Relaxed structures: amorphous SiO2/HfO2 with an oxide layer of 50% Li and 50% Rb

Each slab has the added oxide between SiO2 below and HfO2 above. Learned potentials melted, quenched and relaxed it. DFT then relaxed only its middle, for up to 12 steps.

A slab (Hf24Li4O100Rb4Si24), relaxed in r2SCAN:
156
Lattice="10.5 0 0 0 10.5 0 0 0 28" pbc="T T F"
O 5.078 5.465 5.204
O 4.267 8.167 5.151
O 4.216 2.88 5.279
O 3.462 0.288 5.394
O 9.48 2.924 5.591
O 6.843 3.628 5.643
O 1.594 2.156 5.673
Si 5.203 6.975 5.83
O 1.657 8.867 5.79
Si 5.261 3.991 5.904
O 6.788 7.422 5.932
Si 3.259 9.254 5.901
O 10.28 0.239 6.026
Si 3.172 1.799 5.95
O 8.656 5.58 6.113
Si 0.085 1.847 6.222
Si 8.335 3.964 6.218
O 9.494 8.159 6.162
Si 0.212 9.227 6.513
Si 8.275 7.118 6.594
O 4.516 6.729 7.27
O 4.916 3.97 7.516
O 3.715 9.208 7.471
O 3.427 1.845 7.561
O 0.013 2.103 7.824
O 8.313 3.641 7.798
O 0.502 9.185 8.132
O 8.092 7.309 8.214
Si 3.869 7.798 8.269
Si 4.4 2.756 8.49
Si 9.313 2.744 8.692
O 2.362 7.375 8.697
O 5.733 1.923 8.885
O 8.362 1.575 9.222
Si 1.031 8.114 9.211
O 10.297 7.124 9.569
O 4.771 7.814 9.612
O 3.472 3.163 9.73
Si 8.708 7.442 9.695
Si 6.923 1.908 9.978
O 9.892 3.677 9.956
O 8.365 8.899 10.294
O 1.371 8.995 10.507
O 8.093 6.405 10.805
O 6.952 0.532 10.881
O 6.91 3.193 10.855
Li 8.153 4.385 11.096
O 9.907 0.269 11.176
Si 2.995 2.702 11.206
Si 4.51 7.682 11.212
Si 8.321 10.244 11.203
Si 0.319 3.875 11.317
O 1.356 2.596 11.364
O 1.304 5.156 11.389
O 3.678 1.285 11.6
O 3.451 6.536 11.566
O 3.972 9.129 11.659
Si 0.588 9.746 11.677
O 5.895 7.273 11.984
O 3.497 3.901 12.165
Si 2.67 5.33 12.342
Si 7.345 6.628 12.272
Si 3.407 10.408 12.48
O 9.762 4.006 12.559
O 10.35 8.651 12.635
O 1.744 10.41 12.581
O 8.138 10.021 12.811
O 7.477 5.161 12.937
Rb 5.798 2.333 13.298
O 8.093 7.571 13.33
Si 9.022 8.864 13.573
Si 8.746 4.495 13.877
O 2.444 5.544 13.879
O 4.002 10.374 13.928
Rb 10.438 1.54 14.221
O 8.159 3.165 14.519
Rb 1.613 7.923 14.694
O 9.3 5.561 14.935
Rb 6.293 9.348 14.949
O 9.333 9.335 15.036
Li 2.789 4.161 15.102
Li 3.281 0.866 15.215
O 3.753 2.575 15.281
Li 6.821 3.886 15.725
O 10.461 0.764 16.93
O 10.498 4.023 16.945
O 5.307 4.345 16.907
O 0.004 7.643 16.918
O 2.686 0.47 16.968
O 5.177 0.584 16.995
O 7.964 0.699 17.017
O 2.765 4.372 17.046
O 5.233 7.715 17.001
O 7.993 7.671 16.961
O 7.984 4.132 17.102
Hf 9.321 5.892 17.102
O 2.768 7.688 17.112
Hf 4.051 2.517 17.198
Hf 9.297 9.409 17.212
Hf 9.281 2.415 17.463
Hf 4.07 5.992 17.501
Hf 4.04 9.415 17.56
Hf 1.364 0.677 18.5
Hf 6.618 0.688 18.521
Hf 1.36 4.153 18.516
Hf 1.313 7.642 18.536
Hf 6.717 7.681 18.53
O 5.56 2.477 18.649
Hf 6.636 4.231 18.586
O 0.232 5.877 18.653
O 0.248 9.427 18.674
O 0.222 2.402 18.878
O 2.751 2.418 18.873
O 5.492 5.966 18.894
O 8.048 5.951 18.922
O 5.521 9.42 18.902
O 8.051 9.405 18.928
O 8.025 2.413 19.044
O 2.756 5.949 19.048
O 2.743 9.442 19.065
O 1.621 0.681 20.671
O 6.87 0.678 20.672
O 1.62 4.179 20.673
O 6.868 4.18 20.673
O 1.62 7.68 20.67
O 6.871 7.676 20.671
O 4.148 0.68 20.872
O 9.4 0.677 20.871
O 4.148 4.183 20.871
O 9.398 4.174 20.872
O 4.149 7.68 20.869
O 9.399 7.677 20.869
Hf 3.038 2.431 21.156
Hf 8.287 2.425 21.157
Hf 3.037 5.931 21.156
Hf 8.288 5.926 21.156
Hf 3.038 9.429 21.156
Hf 8.289 9.428 21.156
Hf 0.376 0.675 22.259
Hf 5.623 0.678 22.259
Hf 0.374 4.174 22.259
Hf 5.623 4.18 22.26
Hf 0.373 7.676 22.258
Hf 5.626 7.678 22.258
O 1.672 2.427 22.629
O 6.918 2.427 22.628
O 1.672 5.93 22.63
O 6.922 5.931 22.63
O 1.672 9.427 22.629
O 6.92 9.431 22.628
O 4.478 2.432 22.684
O 9.73 2.425 22.684
O 4.481 5.932 22.683
O 9.731 5.926 22.681
O 4.48 9.428 22.683
O 9.73 9.426 22.683

A slab (Hf24Li4O100Rb4Si24), relaxed in r2SCAN:
156
Lattice="10.5 0 0 0 10.5 0 0 0 28" pbc="T T F"
O 6.141 0.869 5.011
O 4.824 8.987 5.132
O 6.362 3.542 5.238
O 5.346 5.989 5.189
O 8.602 1.873 5.298
O 3.577 0.885 5.631
Si 7.016 2.098 5.638
Si 4.957 0.007 5.739
O 0.947 1.643 5.772
O 10.083 3.88 5.761
O 9.335 6.486 5.822
Si 5.143 7.518 5.799
O 1.465 5.712 5.865
Si 9.977 2.309 6.107
Si 5.979 4.816 6.167
Si 10.425 5.354 6.317
O 6.708 7.78 6.279
O 1.809 9.721 6.424
Si 2.174 0.802 6.452
Si 7.979 6.825 6.697
O 3.753 7.246 6.662
O 7.331 5.355 6.886
Si 2.366 6.455 7.016
O 6.782 2.084 7.25
O 5.356 10.391 7.337
O 5.014 4.557 7.448
O 1.222 7.476 7.561
O 9.706 1.882 7.653
Si 1.21 9.049 7.771
O 10.347 5.186 7.933
O 2.41 1.189 8.048
O 8.545 7.534 8.017
O 10.334 9.829 8.046
Si 6.513 0.741 8.108
O 2.702 5.34 8.143
O 7.905 10.429 8.126
Si 9.359 0.531 8.487
Si 4.13 4.897 8.764
O 2.15 9.276 9.133
O 3.641 3.356 9.186
Si 2.723 2.069 9.334
Li 0.61 4.575 9.295
O 6.016 1.325 9.498
Si 8.128 7.69 9.613
O 1.303 2.592 9.943
O 9.628 0.87 10.034
O 6.753 8.613 9.973
O 4.866 5.313 10.124
O 7.826 6.258 10.334
O 3.511 1.128 10.411
O 9.472 3.454 10.391
O 9.488 8.164 10.479
Si 10.366 2.183 10.61
O 10.254 5.646 10.648
O 7.191 4 10.686
Si 2.44 8.946 10.684
Si 5.078 1.39 10.788
Si 8.66 4.842 10.818
O 1.634 7.531 11.006
O 4.069 8.717 10.963
Si 0.066 7.125 11.179
Si 5.711 9.031 11.246
Si 5.735 4.371 11.253
O 5.109 2.834 11.531
O 5.643 0.14 11.65
O 1.654 9.975 11.719
O 0.22 1.807 12.145
Li 6.901 6.554 12.275
O 8.679 4.915 12.501
O 6.431 8.368 12.511
Rb 2.609 3.95 12.55
O 5.635 5.185 12.602
Si 0.624 0.304 12.717
O 10.401 6.927 12.838
O 9.721 10.014 12.959
Si 9.273 5.952 13.589
Rb 7.803 2.471 13.865
O 8.102 7.009 13.933
Hf 8.197 9.024 13.926
O 1.495 0.685 14.03
Rb 5.461 6.84 14.78
Rb 1.383 8.23 14.778
O 9.782 5.101 14.85
O 6.672 9.78 14.96
O 2.421 3.491 15.254
O 9.348 9.057 15.49
O 9.791 1.435 15.643
Hf 1.124 1.86 15.666
O 1.294 0.158 16.787
O 4.046 5.873 16.838
Hf 6.18 10.193 16.826
O 4.444 0.907 16.895
O 7.673 1.048 16.866
Hf 2.452 4.578 16.901
Hf 9.692 4.981 16.891
O 1.003 6.123 16.878
O 8.072 6.252 16.915
O 0.629 3.45 17.13
Hf 9.445 10.329 17.055
O 4.741 8.747 17.3
Hf 3.021 10.087 17.583
O 8.478 3.686 17.683
O 7.604 9.121 17.715
Li 6.846 4.853 17.806
O 3.001 3.274 18.242
O 10.016 8.536 18.183
Hf 4.292 7.027 18.413
O 2.535 8.358 18.385
O 6.057 3.32 18.475
Hf 8.111 7.386 18.491
Hf 4.543 2.14 18.627
Hf 7.782 2.097 18.574
Hf 0.918 7.197 18.612
O 9.473 0.869 18.883
Li 1.172 2.552 18.871
O 6.205 6.426 18.924
O 6.128 0.718 19.013
O 9.72 5.984 18.968
O 2.876 0.701 19.094
O 2.629 5.926 19.059
O 0.923 1.975 20.682
O 4.417 1.977 20.68
O 7.925 1.974 20.679
O 0.922 7.224 20.677
O 4.417 7.226 20.677
O 7.925 7.225 20.674
O 0.927 4.697 20.873
O 4.425 4.7 20.872
O 7.927 4.698 20.866
O 0.926 9.948 20.871
O 7.926 9.95 20.872
O 4.425 9.952 20.871
Hf 2.675 0.569 21.164
Hf 6.176 0.567 21.163
Hf 9.677 0.566 21.164
Hf 2.675 5.817 21.163
Hf 6.177 5.816 21.158
Hf 9.677 5.815 21.16
Hf 0.926 3.231 22.266
Hf 4.425 3.234 22.263
Hf 7.927 3.232 22.259
Hf 0.925 8.479 22.262
Hf 4.424 8.483 22.261
Hf 7.926 8.479 22.26
O 2.674 1.941 22.636
O 6.174 1.942 22.631
O 9.676 1.939 22.634
O 2.673 7.191 22.632
O 6.175 7.19 22.626
O 9.675 7.188 22.629
O 2.678 4.383 22.693
O 6.178 4.382 22.686
O 9.674 4.382 22.689
O 2.676 9.633 22.691
O 6.175 9.63 22.689
O 9.676 9.629 22.691

A slab (Hf24Li4O100Rb4Si24), relaxed in r2SCAN:
156
Lattice="10.5 0 0 0 10.5 0 0 0 29" pbc="T T F"
O 4.432 2.27 5.474
O 1.666 3.479 5.591
O 6.175 0.134 5.759
O 9.395 3.806 5.818
O 7.003 2.709 5.891
O 8.606 9.774 6.143
Si 5.783 1.675 6.201
Si 3.135 2.977 6.207
O 7.207 5.324 6.434
O 6.801 7.912 6.416
Si 0.353 3.848 6.542
Si 7.929 3.869 6.544
O 0.163 8.031 6.465
Si 7.053 9.508 6.585
O 0.58 0.2 6.699
O 3.737 4.37 6.772
O 2.503 6.864 6.918
Si 10.016 9.482 6.882
O 2.725 1.775 7.212
O 0.433 5.36 7.159
Si 6.63 6.561 7.321
Si 0.928 6.899 7.372
Si 3.577 5.791 7.518
O 5.041 6.431 7.609
Si 1.262 1.297 7.702
O 0.365 2.667 7.689
O 5.627 1.62 7.835
O 8.175 3.65 8.131
O 6.676 9.743 8.158
O 9.646 9.429 8.45
O 7.392 6.573 8.765
Si 6.426 0.661 8.893
O 2.892 5.455 8.949
O 0.65 7.372 8.927
O 1.536 0.612 9.13
O 7.923 1.244 9.156
Si 8.532 2.726 9.43
Si 10.209 8.508 9.662
O 10.086 2.587 9.858
O 5.529 0.356 10.197
Si 7.918 6.704 10.287
O 8.872 8.008 10.418
O 2.067 3.682 10.585
Si 2.691 5.241 10.57
O 4.67 8.257 10.608
Si 1.553 0.145 10.659
O 8.904 5.511 10.73
O 0.553 9.374 10.75
O 7.834 3.227 10.82
Si 0.69 2.897 11.031
O 3.067 10.291 11.002
Si 4.595 9.815 11.072
O 4.204 5.621 11.173
O 6.639 6.674 11.249
O 1.112 1.414 11.572
O 1.716 5.99 11.625
Si 5.08 6.971 11.559
Si 8.746 4.261 11.741
O 10.236 3.683 12.052
Rb 4.184 2.65 12.507
Rb 7.865 0.571 12.585
O 5.105 10.023 12.565
O 4.951 7.449 13.098
O 8.143 4.49 13.16
Si 1.552 5.666 13.294
O 1.821 4.092 13.582
Si 5.405 8.934 13.825
O 0.162 6.285 13.88
O 6.551 2.575 14.059
O 6.928 9.012 14.123
O 2.575 6.577 14.182
Si 7.455 3.792 14.521
Li 4.318 6.106 14.573
Li 9.87 4.767 14.703
O 2.984 1.441 14.949
O 6.659 5.188 14.922
O 4.338 9.331 14.966
O 1.163 9.413 15.041
Li 5.077 2.079 15.127
O 4.029 4.006 15.051
Hf 1.154 7.508 15.399
Hf 2.195 3.271 15.538
O 8.639 3.578 15.574
Rb 8.832 9.853 15.752
Hf 2.842 10.223 15.902
O 0.541 4.252 16.019
Si 6.68 6.154 16.236
O 5.094 6.469 16.305
O 7.777 7.234 16.596
O 2.522 7.934 16.791
O 5.379 2.445 16.882
Hf 4.789 4.381 16.851
O 1.18 1.851 17.058
O 10.495 7.275 17.078
O 2.87 4.225 17.343
O 8.833 1.534 17.395
Hf 9.934 3.228 17.362
O 6.729 4.973 17.4
O 3.522 0.377 17.711
Hf 8.748 7.347 18.413
Rb 5.032 8.352 18.379
O 6.387 0.157 18.52
Hf 1.478 7.666 18.524
Hf 5.086 1.612 18.603
O 8.793 4.404 18.611
O 8.751 9.236 18.568
O 1.358 9.568 18.722
Hf 1.598 1.003 18.854
O 0.868 3.971 18.883
O 4.896 4.063 18.945
Hf 8.295 0.646 19.016
Hf 6.947 4.557 19.336
Hf 2.666 4.402 19.352
O 2.934 6.495 19.375
O 7.119 6.642 19.515
O 10.281 1.513 19.6
O 3.189 2.141 19.61
O 6.914 2.356 19.628
O 10.353 6.896 19.611
Li 10.074 4.903 19.817
O 1.601 0.33 21.267
O 5.102 0.334 21.266
O 8.608 0.329 21.267
O 1.599 5.579 21.267
O 5.098 5.582 21.265
O 8.608 5.581 21.267
O 1.6 2.858 21.463
O 5.097 2.861 21.459
O 8.598 2.858 21.465
O 1.597 8.108 21.466
O 5.096 8.109 21.463
O 8.594 8.107 21.465
Hf 3.348 1.746 21.75
Hf 6.846 1.748 21.751
Hf 10.349 1.745 21.75
Hf 3.346 6.997 21.752
Hf 6.845 6.996 21.753
Hf 10.346 6.995 21.753
Hf 1.6 4.331 22.852
Hf 5.097 4.332 22.85
Hf 8.601 4.331 22.851
Hf 1.598 9.582 22.852
Hf 5.097 9.582 22.852
Hf 8.598 9.581 22.852
O 3.347 0.377 23.223
O 6.849 0.376 23.221
O 10.349 0.375 23.224
O 3.347 5.627 23.224
O 6.849 5.625 23.222
O 10.35 5.626 23.227
O 3.35 3.186 23.276
O 6.846 3.186 23.276
O 10.349 3.185 23.274
O 3.348 8.437 23.277
O 6.843 8.435 23.279
O 10.345 8.435 23.277

A slab (Hf24Li4O100Rb4Si24), relaxed in r2SCAN:
156
Lattice="10.5 0 0 0 10.5 0 0 0 29" pbc="T T F"
O 7.487 4.775 5.477
O 4.785 4.361 5.587
O 6.222 2.207 5.75
O 2.153 3.563 5.947
O 9.976 4.324 5.911
O 9.567 6.902 5.942
Si 6.265 3.812 6.036
O 0.274 1.742 6.236
Si 8.825 5.439 6.24
O 1.538 8.068 6.163
O 9.984 9.557 6.332
O 6.051 10.086 6.309
O 8.296 1.01 6.403
Si 0.625 3.317 6.481
Si 3.409 4.463 6.47
O 2.889 5.972 6.491
O 4.306 8.141 6.566
Si 6.728 1.001 6.733
Si 10.488 8.053 6.681
Si 9.77 0.587 6.824
Si 2.859 7.511 6.931
Si 5.507 8.925 7.313
O 6.395 3.799 7.656
O 8.242 5.737 7.727
O 6.797 7.999 7.751
O 0.604 3.731 8.035
O 3.838 4.085 8.004
O 0.049 7.833 8.332
O 9.853 0.628 8.431
O 6.477 1.127 8.361
Si 7.15 6.618 8.544
O 2.609 7.785 8.515
O 4.895 9.647 8.631
Si 5.287 4.387 8.665
O 5.663 5.964 8.732
Si 1.255 8.261 9.33
Si 5.526 0.417 9.447
Si 0.367 3.508 9.648
O 1.362 9.848 9.576
Si 0.112 0.439 9.863
Li 4.219 7.093 10
O 7.655 7.059 10.01
O 4.376 1.357 10.059
O 0.721 1.977 10.121
O 5.515 3.654 10.059
O 9.316 3.846 10.08
O 1.253 4.645 10.472
O 1.171 7.331 10.645
Li 8.24 9.174 10.603
O 6.575 10.414 10.623
O 9.679 10.261 10.923
Si 4.688 2.664 11.096
O 5.29 6.613 11.343
Si 0.878 5.929 11.434
Si 6.861 6.587 11.417
Si 8.866 4.41 11.559
O 7.396 5.064 11.688
O 9.829 5.705 11.833
O 3.641 3.509 11.857
Si 6.481 0.459 12.188
O 5.652 1.839 12.168
O 7.453 7.752 12.425
O 9.067 3.215 12.603
O 1.627 6.136 12.84
O 7.839 0.826 12.964
Li 4.718 5.497 13.02
O 5.786 9.69 12.954
Rb 1.693 2.777 13.347
Si 6.397 8.277 13.615
Rb 9.996 9.125 13.582
Si 8.796 1.992 13.69
O 10.126 1.297 14.136
O 5.437 7.068 14.055
Si 1.673 6.339 14.486
O 2.249 7.861 14.756
O 7.965 2.678 14.923
O 2.636 5.089 14.86
O 5.525 4.232 15.015
O 7.148 8.666 14.994
Rb 5.788 0.781 15.182
O 0.216 6.309 15.207
O 7.673 6.081 15.761
Hf 7.177 4.078 16.085
O 4.471 8.564 16.091
Hf 3.908 4.392 16.223
Hf 6.034 7.325 16.209
Si 2.913 8.235 16.238
O 3.865 2.433 16.414
Rb 0.273 1 16.697
Hf 9.371 6.646 16.658
O 2.728 6.79 16.988
O 2.247 9.454 17.07
O 9.096 4.537 17.194
O 9.626 8.606 17.175
O 5.417 5.465 17.296
O 6.35 3.047 17.679
O 5.878 0.134 17.755
O 2.685 4.435 17.949
O 6.763 7.858 17.951
Hf 4.548 1.557 18.107
O 2.522 1.331 18.537
O 9.531 6.608 18.706
O 0.169 2.806 19.028
Hf 2.67 6.489 18.961
Hf 5.802 4.387 19.149
Hf 9.604 4.572 19.126
O 3.907 8.127 19.057
Hf 6.012 9.251 19.125
Hf 2.474 9.666 19.103
O 1.245 7.935 19.248
Hf 9.759 8.627 19.158
Hf 2.154 3.181 19.36
O 4.394 2.934 19.495
Li 9.807 1.28 19.659
O 7.682 4.88 19.731
O 7.929 9.883 19.659
O 0.518 10.316 19.659
O 4.317 0.023 19.75
O 1.017 5.152 19.76
O 4.264 5.504 19.815
O 2.521 3.863 21.375
O 6.024 3.86 21.374
O 9.518 3.862 21.372
O 2.526 9.113 21.379
O 6.019 9.111 21.373
O 9.52 9.111 21.376
O 2.521 1.141 21.571
O 6.019 1.139 21.572
O 9.521 1.138 21.57
O 2.522 6.391 21.57
O 6.021 6.388 21.567
O 9.522 6.39 21.57
Hf 0.771 0.028 21.86
Hf 4.27 0.026 21.861
Hf 7.769 0.027 21.858
Hf 0.77 5.278 21.857
Hf 4.271 5.276 21.856
Hf 7.77 5.276 21.856
Hf 2.521 2.614 22.96
Hf 6.02 2.614 22.96
Hf 9.52 2.614 22.957
Hf 2.523 7.862 22.962
Hf 6.021 7.863 22.958
Hf 9.521 7.863 22.961
O 0.768 3.91 23.331
O 4.272 3.909 23.332
O 7.771 3.911 23.334
O 0.77 9.159 23.335
O 4.274 9.158 23.338
O 7.768 9.16 23.332
O 0.77 1.469 23.385
O 4.269 1.467 23.387
O 7.771 1.468 23.382
O 0.772 6.717 23.384
O 4.272 6.715 23.383
O 7.771 6.718 23.382

A slab (Hf24Li4O100Rb4Si24), relaxed in r2SCAN:
156
Lattice="10.5 0 0 0 10.5 0 0 0 28" pbc="T T F"
O 8.751 1.072 5.008
O 0.899 1.515 5.125
O 9.747 3.645 5.215
O 7.981 8.925 5.285
O 6.188 0.344 5.486
O 3.649 1.097 5.54
O 9.071 6.394 5.492
Si 9.928 2.061 5.596
Si 7.746 10.481 5.725
O 7.373 4.471 5.864
Si 8.949 4.845 5.997
Si 2.13 1.106 6.123
Si 8.864 7.868 6.167
O 10.311 8.581 6.246
Si 5.07 1.144 6.338
O 5.533 2.681 6.504
O 1.906 10.106 6.7
Si 6.373 3.944 7.015
O 9.815 1.931 7.224
O 8.029 0.079 7.331
O 2.064 2.247 7.256
O 5.334 5.141 7.356
Si 0.784 9.171 7.383
O 9.45 4.824 7.554
O 8.181 7.773 7.652
O 4.922 0.519 7.838
O 1.421 7.861 8.069
Si 9.256 0.728 8.163
O 7.304 3.575 8.308
O 10.433 10.126 8.395
O 3.167 4.187 8.505
Si 4.35 5.271 8.624
Si 2.384 2.801 8.72
O 3.718 6.763 8.704
Si 8.476 4.59 8.855
O 3.268 9.407 9.034
Si 2.665 7.904 9.086
Si 4.111 0.273 9.185
Si 7.684 7.519 9.153
O 7.699 5.926 9.338
O 3.232 1.605 9.508
O 8.846 1.241 9.613
O 1.109 3.106 9.611
O 6.22 8.133 9.562
O 9.334 4.135 10.124
O 5.026 4.894 10.059
O 8.738 8.224 10.161
O 5.141 10.46 10.402
O 2.079 7.703 10.564
Si 0.185 3.606 10.833
Si 5.676 8.982 10.857
Si 9.101 1.231 11.216
O 10.319 2.229 11.641
Si 8.527 8.905 11.608
Si 5.04 4.602 11.685
O 0.934 4.712 11.746
O 4.451 8.275 11.659
O 9.5 10.211 11.694
O 6.946 9.192 11.839
O 7.726 1.583 11.904
O 5.707 3.147 12.043
Si 2.827 8.101 11.954
O 3.466 4.31 12.201
O 5.738 5.784 12.464
Rb 3.656 1.251 12.643
O 9.066 7.906 12.74
O 2.176 9.302 12.717
Si 7.121 2.786 12.849
Si 2.172 5.127 12.76
O 2.672 6.701 12.788
O 8.08 4.028 12.947
Li 7.524 5.746 13.021
Li 0.458 8.621 12.964
Li 4.757 6.932 13.394
O 6.838 2.032 14.28
O 1.699 4.898 14.28
Si 8.979 8.047 14.438
O 4.958 10.388 14.601
O 8.387 9.532 14.735
O 7.956 6.861 14.823
O 0.043 7.793 14.766
Rb 0.61 0.348 15.05
O 4.718 7.311 15.141
Hf 6.751 0.252 15.332
Rb 8.685 3.948 15.533
Hf 1.343 6.289 15.779
Rb 4.513 3.139 15.947
Hf 4.024 9.163 15.988
Hf 6.383 7.019 16.139
O 2.379 7.887 16.385
O 6.119 9.089 16.409
O 2.86 0.193 16.491
O 6.363 5.162 16.765
O 10.29 5.864 16.816
O 6.489 0.858 17.19
O 9.939 0.788 17.343
O 2.563 5.497 17.264
O 2.818 2.384 18.044
O 6.165 7.405 18.09
O 4.082 9.023 18.098
O 8.738 3.745 18.152
Hf 2.817 0.434 18.495
Hf 2.654 7.451 18.451
O 8.182 9.068 18.453
Hf 6.268 9.682 18.481
O 1.308 9.023 18.6
Hf 9.831 2.236 18.738
O 4.897 3.841 18.725
Hf 9.89 5.305 18.728
Li 5.863 2.175 18.791
Hf 2.862 4.177 18.845
Hf 6.144 5.472 18.758
Hf 9.931 9.858 18.805
O 0.75 3.754 18.933
O 4.715 0.718 19.267
O 8.096 6.047 19.321
O 4.223 6.271 19.288
O 1.15 6.352 19.319
O 0.941 0.957 19.365
O 8.332 1.04 19.382
O 2.819 4.876 20.924
O 6.321 4.877 20.922
O 9.827 4.884 20.927
O 2.821 10.128 20.92
O 6.325 10.127 20.92
O 9.82 10.133 20.922
O 2.822 2.154 21.117
O 6.324 2.154 21.116
O 9.823 2.161 21.113
O 2.822 7.403 21.119
O 6.324 7.403 21.117
O 9.824 7.409 21.116
Hf 1.07 1.042 21.402
Hf 4.572 1.04 21.404
Hf 8.074 1.041 21.406
Hf 1.072 6.29 21.411
Hf 4.572 6.29 21.407
Hf 8.075 6.292 21.406
Hf 2.822 3.625 22.508
Hf 6.323 3.625 22.506
Hf 9.823 3.627 22.508
Hf 2.824 8.877 22.504
Hf 6.324 8.876 22.505
Hf 9.824 8.879 22.506
O 1.071 2.477 22.931
O 4.573 2.477 22.93
O 8.075 2.478 22.933
O 1.073 4.92 22.887
O 4.571 4.918 22.88
O 8.07 4.919 22.878
O 1.073 7.731 22.934
O 4.573 7.728 22.931
O 8.074 7.728 22.933
O 1.071 10.171 22.875
O 4.572 10.169 22.877
O 8.071 10.17 22.881

A slab (Hf24Li4O100Rb4Si24), relaxed in r2SCAN:
156
Lattice="10.5 0 0 0 10.5 0 0 0 29" pbc="T T F"
O 8.5 3.417 5.071
O 6.526 1.433 5.589
Si 7.221 2.867 5.99
O 3.839 0.305 6.159
O 5.876 3.805 6.203
Si 9.366 3.855 6.46
Si 5.399 0.698 6.556
O 9.153 5.465 6.613
O 0.466 3.497 6.68
O 6.089 9.77 6.823
O 1.533 9.385 7.01
Si 2.679 0.043 7.307
O 8.234 2.994 7.343
O 3.312 3.668 7.304
O 7.688 7.738 7.401
O 1.906 1.447 7.539
Si 4.943 3.433 7.514
Si 1.785 3.06 7.606
O 5.182 1.82 7.746
Si 8.811 6.591 7.734
O 10.291 7.312 7.926
Si 6.584 8.789 7.991
Si 1.046 8.331 8.189
O 2.461 7.602 8.632
O 5.242 8.067 8.613
O 5.672 4.279 8.694
O 3.459 9.999 8.653
O 8.081 5.749 8.931
O 7.314 9.8 9.04
O 1.367 3.552 9.102
Si 3.756 8.474 9.184
O 0.505 9.265 9.403
Si 6.912 4.856 9.6
O 7.75 3.653 10.255
O 8.543 1.236 10.489
Si 7.722 10.359 10.495
Si 1.179 3.605 10.681
O 6.253 5.83 10.722
O 3.829 8.425 10.773
Si 10.376 8.939 10.898
O 0.931 5.156 10.982
O 8.76 9.208 11.016
Si 8.705 2.701 11.127
O 10.329 2.845 11.143
O 6.439 0.17 11.42
O 2.413 2.939 11.509
O 0.049 7.44 11.51
O 0.627 9.932 11.873
O 4.575 4.355 12.003
Si 5.579 5.602 12.176
Si 0.273 5.992 12.198
Si 3.993 8.358 12.382
Si 3.661 3.139 12.558
O 4.63 1.826 12.708
O 8.266 3.013 12.665
O 9.295 5.469 12.677
O 4.829 6.962 12.678
Si 5.641 0.498 12.826
O 2.541 8.462 13.05
O 4.797 9.619 12.976
O 6.763 5.21 13.234
Li 0.844 2.011 13.286
Si 1.439 9.69 13.286
O 1.307 5.802 13.422
Si 8.241 4.462 13.452
O 1.979 0.632 13.57
Rb 7.982 8.102 13.574
O 3.007 3.708 13.95
O 6.65 0.632 14.053
O 0.383 9.048 14.333
O 0.454 3.502 14.47
Si 1.656 4.596 14.492
O 8.428 4.288 15.021
Rb 3.217 1.238 15.63
O 6.204 8.745 15.702
Rb 5.645 3.836 15.908
O 1.943 5.23 15.925
O 8.964 9.57 15.912
Si 0.066 9.19 15.967
Hf 7.054 10.405 15.963
Hf 9.803 3.166 16.284
Li 4.632 8.442 16.457
O 0.287 7.682 16.589
O 1.177 10.176 16.601
O 5.594 1.132 16.735
O 8.509 1.715 16.785
O 0.927 2.231 16.819
Rb 8.195 6.696 17.003
Li 1.798 3.84 17.428
Hf 1.842 6.779 17.549
O 3.264 8.056 17.594
O 10.14 4.439 17.791
O 6.396 5.054 18.133
O 6.89 10.01 18.241
O 2.997 5.269 18.303
O 3.261 0.201 18.431
Hf 1.213 0.854 18.36
O 10.037 10.027 18.438
Hf 8.482 0.876 18.707
Hf 5.205 1.046 18.671
Li 4.865 6.124 18.761
O 4.619 2.86 19.1
O 1.841 2.707 19.165
O 6.983 2.057 19.302
O 1.369 7.699 19.345
O 9.985 1.962 19.366
O 8.45 7.735 19.61
O 5.014 7.855 19.558
Hf 3.252 8.984 19.587
Hf 6.532 4.018 19.706
Hf 10.261 3.89 19.78
Hf 3.132 4.044 19.863
Hf 10.175 8.736 19.919
Hf 6.754 8.766 19.911
O 8.451 4.655 20.267
O 1.435 10.15 20.255
O 5.008 10.258 20.299
O 1.322 4.992 20.396
O 4.905 5.054 20.41
O 8.386 10.197 20.414
O 3.168 3.748 21.986
O 6.665 3.752 21.989
O 10.171 3.756 21.984
O 3.17 9 21.977
O 6.669 9.003 21.981
O 10.169 9.005 21.985
O 3.171 1.026 22.18
O 6.671 1.031 22.174
O 10.171 1.032 22.172
O 3.169 6.274 22.173
O 6.671 6.278 22.176
O 10.168 6.282 22.183
Hf 1.416 5.163 22.468
Hf 4.919 5.159 22.467
Hf 8.42 5.166 22.47
Hf 1.42 10.414 22.463
Hf 4.921 10.413 22.463
Hf 8.421 10.415 22.464
Hf 3.17 2.497 23.57
Hf 6.671 2.497 23.57
Hf 10.171 2.499 23.566
Hf 3.171 7.747 23.561
Hf 6.67 7.75 23.564
Hf 10.17 7.752 23.57
O 1.416 3.791 23.942
O 4.915 3.792 23.946
O 8.422 3.79 23.94
O 1.422 9.042 23.936
O 4.919 9.042 23.935
O 8.419 9.044 23.938
O 1.419 1.348 23.992
O 8.421 1.349 23.992
O 4.923 1.35 23.991
O 1.422 6.601 23.994
O 4.92 6.601 23.987
O 8.418 6.602 23.998
